Relaxed point defects in InF (Pbcm)

Each is one defect in a periodic cell, named by the atoms that it adds and removes. Nearby atoms may have rearranged, and its site needn't be the most stable one. Unless it was free, the lattice is the bulk crystal's, which may come from another functional.

One interstitial Br atom (BrF32In32, charge -1), loosely relaxed in r2SCAN+rVV10:
65
Lattice="-5.9261 0 9.2827 5.9261 0 9.2827 -5.9261 10.9169 0" pbc="T T T"
In -1.456 2.902 1.301
In -1.27 5.654 2.992
F -3.615 4.847 3.212
F -2.293 2.226 3.489
F -3.737 10.35 3.474
In -1.398 0.053 3.589
In -4.423 8.119 3.684
F -0.115 4.083 4.397
F -3.781 3.275 5.745
Br -2.266 6.107 5.661
In -7.344 8.243 5.745
F -2.359 0.517 5.785
F -3.541 8.978 5.839
In 1.308 0.146 5.885
In -1.461 2.863 6.032
In -5.05 5.293 6.094
In -1.165 8.74 6.069
F -8.279 7.672 7.911
F 2.191 4.881 8.035
F -9.61 10.3 7.97
In -7.361 10.861 8.03
F 3.589 2.22 8.105
In -4.417 8.167 8.132
In 1.323 2.73 8.181
F -3.685 4.763 8.156
In -7.503 5.474 8.215
F -3.672 10.401 8.2
In 4.495 0.115 8.317
F -2.523 1.977 8.332
In -4.705 2.605 8.337
F -2.154 7.758 8.266
In -1.296 5.357 8.399
F -8.534 6.325 10.164
F 2.247 3.374 10.304
F -9.561 8.901 10.296
F 3.587 0.718 10.437
In -4.547 5.539 10.369
In -7.31 8.424 10.364
F -3.595 8.84 10.448
In 1.315 0.074 10.518
In -1.422 2.694 10.463
F -3.671 3.323 10.455
F -2.292 6.114 10.459
In -1.351 8.318 10.541
In -4.635 0.065 10.609
F -2.347 0.553 10.624
In 1.213 5.536 10.577
F -8.163 8.054 12.514
F -3.66 4.846 12.703
F -3.643 10.394 12.727
F -2.164 2.226 12.807
In -4.559 2.607 12.792
In 1.372 2.763 12.844
In -1.435 5.395 12.754
F -2.338 7.603 12.762
In -4.584 8.195 12.787
In -7.357 10.888 12.823
F -3.652 8.827 14.943
F -3.698 3.353 15.006
In -4.567 5.593 14.982
F -2.226 6.033 15.016
In 1.333 0.093 15.121
F -2.377 0.704 15.081
In -1.474 2.816 15.111
In -4.575 8.16 17.479

One interstitial Br atom (BrF32In32, charge +1), loosely relaxed in r2SCAN+rVV10:
65
Lattice="-5.9261 0 9.2827 5.9261 0 9.2827 -5.9261 10.9169 0" pbc="T T T"
In -1.956 3.879 2.123
F -3.697 4.624 3.401
F -3.793 10.441 3.392
F -2.442 7.837 3.476
In -1.43 0.113 3.579
F -2.489 2.249 3.614
In -4.651 8.213 3.558
Br -0.682 5.254 3.869
In -1.36 8.149 5.445
In -4.49 5.527 5.487
F -3.626 8.87 5.773
In 1.243 0.08 5.862
In -1.352 2.819 5.95
In -7.269 8.379 5.877
F -2.376 0.649 5.973
F -3.643 3.402 6.05
F -2.432 6.268 6.115
In -1.437 10.549 7.711
In -4.509 8.051 8.019
In -4.47 3.022 8.076
In -7.2 5.501 8.118
In -1.348 5.599 8.063
F -3.682 10.29 8.125
F 3.768 2.058 8.159
In 1.474 2.688 8.155
F 2.406 4.836 8.155
F -8.244 7.589 8.158
In -7.406 10.887 8.206
F -2.438 2.208 8.277
F -3.543 4.984 8.307
F -2.253 7.732 8.349
F -9.689 10.452 8.316
In -6.533 1.989 9.849
In 1.162 5.677 10.317
In 1.44 0.101 10.36
In -1.477 2.866 10.441
In -1.336 8.453 10.425
F -2.425 0.654 10.547
F -3.68 3.418 10.519
F 2.024 3.405 10.46
F -8.323 5.859 10.46
F -9.574 8.863 10.486
In -10.448 10.869 10.51
F 3.676 0.547 10.553
In -4.433 5.701 10.589
F -2.168 6.241 10.6
F -3.561 8.915 10.589
In -7.299 8.057 10.653
In 1.042 2.574 12.691
In -1.463 0.004 12.763
F -2.246 2.204 12.83
F -3.474 4.93 12.826
In -1.304 5.559 12.756
In -4.464 8.248 12.779
In -4.487 2.754 12.905
F -2.218 7.716 12.935
F -3.656 10.459 12.941
In 1.368 0.15 15.097
F -2.361 0.626 15.079
In -1.357 2.822 15.114
F -3.594 3.395 15.106
F -2.02 6.113 15.146
In -4.32 5.671 15.237
F -3.6 8.951 15.267
In -4.545 8.18 17.369

One interstitial Br atom (BrF32In32, atomic moments summing to 0.7 μB), loosely relaxed in r2SCAN+rVV10:
65
Lattice="-5.9261 0 9.2827 5.9261 0 9.2827 -5.9261 10.9169 0" pbc="T T T"
In -1.418 2.77 1.099
In -3.957 6.66 2.087
In -1.066 5.307 3.417
F -2.217 7.392 3.398
In -1.465 0.001 3.519
F -3.569 10.567 3.541
F -3.444 4.967 3.6
F -2.288 2.22 3.66
Br -5.249 7.951 3.942
In -1.416 8.25 5.474
In -4.589 10.878 5.535
In -1.397 2.846 5.811
F -3.577 3.334 5.946
In -4.652 5.492 5.897
F -2.349 0.724 5.971
F -2.414 6.182 5.963
In -7.505 8.403 5.987
F -3.455 9.01 6.14
In 1.366 2.355 7.82
In -1.458 5.669 7.938
In -4.57 8.265 8.043
In -1.45 10.774 8.037
F 2.269 4.849 8.12
F -9.568 10.316 8.112
In -7.335 10.905 8.112
F 3.616 2.071 8.193
In -4.492 2.673 8.189
In -7.341 5.423 8.181
F -8.303 7.574 8.188
F -2.239 2.224 8.285
F -3.519 4.887 8.274
F -2.402 7.655 8.345
F -3.702 10.404 8.383
In 0.643 4.711 9.802
In -7.036 8.415 10.338
In -4.43 5.522 10.425
In 1.344 0.145 10.505
F -2.412 0.544 10.509
In -1.413 2.583 10.525
F -7.874 6.136 10.485
In -1.461 8.33 10.535
F -9.385 8.68 10.482
F 3.582 0.658 10.618
F -3.555 3.325 10.557
F 2.309 3.253 10.594
F -2.224 6.071 10.573
F -3.705 8.841 10.606
In -10.537 10.743 10.682
In -1.353 0.015 12.839
F -2.24 2.207 12.8
In -4.524 2.701 12.766
In 1.421 2.835 12.818
F -2.423 7.602 12.849
In -4.591 8.175 12.77
F -3.664 4.873 12.865
In -1.429 5.436 12.875
F -3.718 10.356 12.917
F -2.322 0.654 15.125
In -1.315 2.8 15.134
F -3.629 3.304 15.13
F -2.285 6.123 15.126
F -3.881 8.787 15.138
In 1.32 0.138 15.154
In -4.519 5.518 15.152
In -4.634 8.209 17.41

One interstitial Br atom (BrF32In32, charge +1), loosely relaxed in HSE06:
65
Lattice="-5.9261 0 9.2827 5.9261 0 9.2827 -5.9261 10.9169 0" pbc="T T T"
F -2.41 5.844 1.198
In -1.955 3.885 2.138
F -3.7 4.637 3.412
F -3.795 10.455 3.376
In -1.404 0.115 3.547
F -2.452 7.841 3.477
F -2.482 2.258 3.602
In -4.66 8.231 3.556
Br -0.66 5.262 3.849
In -1.357 8.122 5.442
In -4.517 5.533 5.507
F -3.642 8.868 5.785
In 1.232 0.084 5.876
In -1.322 2.796 5.921
In -7.271 8.368 5.86
F -2.377 0.636 5.985
F -3.651 3.391 6.053
F -2.436 6.239 6.09
In -1.421 10.559 7.722
In -1.346 5.602 8.03
In -4.542 8.058 8.034
In -4.472 3.013 8.065
In -7.189 5.515 8.122
F -3.683 10.305 8.134
F 3.786 2.083 8.177
In 1.462 2.709 8.163
F 2.408 4.842 8.151
F -8.262 7.596 8.182
In -7.38 10.876 8.203
F -2.437 2.221 8.276
F -3.545 4.968 8.301
F -2.275 7.718 8.339
F -9.679 10.446 8.325
In -6.511 2.022 9.847
In 1.143 5.687 10.347
In 1.442 0.101 10.361
In -1.459 2.873 10.407
In -1.339 8.435 10.404
F -2.416 0.644 10.54
F 3.692 0.555 10.535
F -3.666 3.413 10.53
F 2.042 3.391 10.476
F -9.615 8.87 10.49
In -10.431 10.887 10.494
In -4.448 5.687 10.582
F -2.175 6.232 10.615
F -3.565 8.913 10.593
In -7.274 8.047 10.664
In 1.028 2.593 12.697
In -1.428 0.01 12.751
F -2.24 2.192 12.835
F -3.472 4.939 12.827
In -1.324 5.558 12.75
In -4.48 8.257 12.772
In -4.484 2.751 12.9
F -3.63 10.455 12.944
F -2.233 7.716 12.962
In 1.37 0.137 15.074
F -2.361 0.618 15.095
In -1.346 2.819 15.126
F -3.586 3.393 15.108
In -4.341 5.668 15.24
F -2.036 6.112 15.163
F -3.605 8.933 15.268
In -4.566 8.185 17.355

One interstitial Br atom (BrF32In32, atomic moments summing to 0.7 μB), loosely relaxed in HSE06:
65
Lattice="-5.9261 0 9.2827 5.9261 0 9.2827 -5.9261 10.9169 0" pbc="T T T"
In -1.41 2.765 1.096
In -3.966 6.647 2.089
In -1.039 5.327 3.426
F -2.235 7.382 3.41
In -1.449 0.011 3.513
F -3.445 4.969 3.582
F -3.559 10.572 3.551
F -2.301 2.222 3.674
Br -5.28 7.935 3.914
In -1.394 8.241 5.492
In -4.593 10.858 5.535
In -1.392 2.841 5.791
In -4.665 5.479 5.88
F -2.344 0.723 5.98
F -3.57 3.334 5.956
F -2.402 6.164 5.979
In -7.482 8.381 5.984
F -3.465 8.979 6.103
In 1.329 2.346 7.832
In -1.454 5.685 7.945
In -4.585 8.274 8.02
In -1.412 10.792 8.048
In -1.382 0.002 8.097
F 2.276 4.913 8.135
F -9.552 10.333 8.12
F 3.604 2.079 8.206
In -4.512 2.678 8.187
In -7.322 5.446 8.178
F -8.304 7.579 8.179
F -2.254 2.223 8.303
F -3.512 4.911 8.274
F -2.417 7.655 8.333
F -3.673 10.388 8.374
In 0.65 4.741 9.788
In -4.452 5.528 10.401
In -7.021 8.416 10.352
In 1.336 0.119 10.49
F -2.407 0.541 10.523
In -1.397 2.584 10.508
F -7.887 6.124 10.496
In -1.451 8.32 10.53
F -9.376 8.656 10.498
F 3.581 0.654 10.627
F -3.548 3.329 10.557
F 2.314 3.25 10.59
F -2.237 6.066 10.573
F -3.699 8.828 10.627
In -10.542 10.727 10.678
In -1.334 0.038 12.836
F -2.254 2.214 12.806
In -4.55 2.71 12.752
In 1.396 2.837 12.783
F -2.443 7.595 12.848
In -4.595 8.186 12.767
F -3.677 4.875 12.875
In -1.432 5.427 12.853
F -3.705 10.368 12.936
In 1.313 0.133 15.141
F -2.311 0.641 15.139
In -1.308 2.793 15.142
F -2.288 6.107 15.127
F -3.862 8.785 15.149
F -3.632 3.306 15.165
In -4.533 5.51 15.158
In -4.655 8.226 17.408

One interstitial Br atom (BrF32In32, charge -1), relaxed in HSE06:
65
Lattice="-5.9261 0 9.2827 5.9261 0 9.2827 -5.9261 10.9169 0" pbc="T T T"
In -1.441 2.885 1.313
In -1.235 5.699 3.026
F -3.648 4.857 3.229
F -2.305 2.212 3.473
F -3.761 10.359 3.469
In -1.395 0.043 3.61
In -4.451 8.123 3.702
F -0.119 4.11 4.399
F -3.78 3.266 5.726
Br -2.254 6.092 5.665
F -2.378 0.502 5.781
In -7.344 8.233 5.774
F -3.568 8.961 5.818
In 1.294 0.143 5.896
In -1.46 2.854 6.031
In -1.183 8.676 6.038
In -5.042 5.311 6.076
F -8.297 7.663 7.914
F 2.224 4.875 8.021
F -9.613 10.302 7.962
In -7.363 10.874 8.046
F 3.587 2.208 8.097
F -3.697 4.77 8.149
In -4.438 8.165 8.124
In 1.324 2.739 8.202
F -2.172 7.769 8.243
F -3.668 10.397 8.171
In 4.516 0.108 8.313
F -2.522 1.992 8.306
In -4.698 2.624 8.339
In -7.479 5.486 8.257
In -1.255 5.367 8.365
F -8.546 6.3 10.182
F 2.271 3.371 10.304
In -4.534 5.538 10.347
F -9.562 8.903 10.285
F 3.588 0.72 10.419
F -3.664 3.329 10.442
F -2.282 6.097 10.424
In -7.316 8.42 10.403
F -3.591 8.837 10.429
In 1.298 0.067 10.516
In -1.417 2.695 10.458
In -1.342 8.31 10.533
In -4.644 0.072 10.639
F -2.352 0.562 10.62
In 1.213 5.53 10.612
F -8.198 8.061 12.543
F -3.635 4.862 12.695
F -2.352 7.594 12.749
F -3.64 10.394 12.7
F -2.132 2.231 12.794
In -4.55 2.615 12.807
In -1.426 5.4 12.758
In -4.588 8.203 12.79
In -7.354 10.9 12.818
In 1.357 2.76 12.857
F -3.654 8.815 14.921
F -3.672 3.357 14.992
In -4.575 5.609 15.023
F -2.216 6.031 15.009
In 1.317 0.082 15.148
F -2.392 0.709 15.061
In -1.45 2.809 15.127
In -4.581 8.171 17.515
